Relaxed surfaces of GePbTi2O6 (R3)

Miller indices refer to the conventional cell with roughly a = 5.0 Å, c = 18.6 Å. A slab's termination, or an adsorbate's site, needn't be the most stable one. Unless it was free, the lattice is the bulk crystal's, which may come from another functional.

A (0001) slab (2 Ge, 12 O, 2 Pb and 4 Ti atoms), relaxed in r2SCAN with the first 8 atoms held:
20
Lattice="5.0689 0 0 -2.5344 4.3898 0 0 0 25.6556" pbc="T T F"
O 0.842 1.466 10.768
O -1.686 2.927 10.768
O 0.844 4.386 10.768
Ge 0 0 11.661
Pb 0 2.927 13.995
O 1.591 0.178 15.284
O 4.119 1.289 15.284
O 1.893 2.923 15.284
Pb 0 0 7.459
O 1.89 0 8.634
O -0.945 1.637 8.634
O 1.589 2.753 8.634
Ti 2.534 1.463 9.711
Ti 0 2.927 9.747
Ti 0 0 16.339
Ti 2.534 1.463 16.399
O 3.38 0.003 17.402
O 0.847 1.461 17.402
O 3.377 2.926 17.402
Ge 0 2.927 18.351
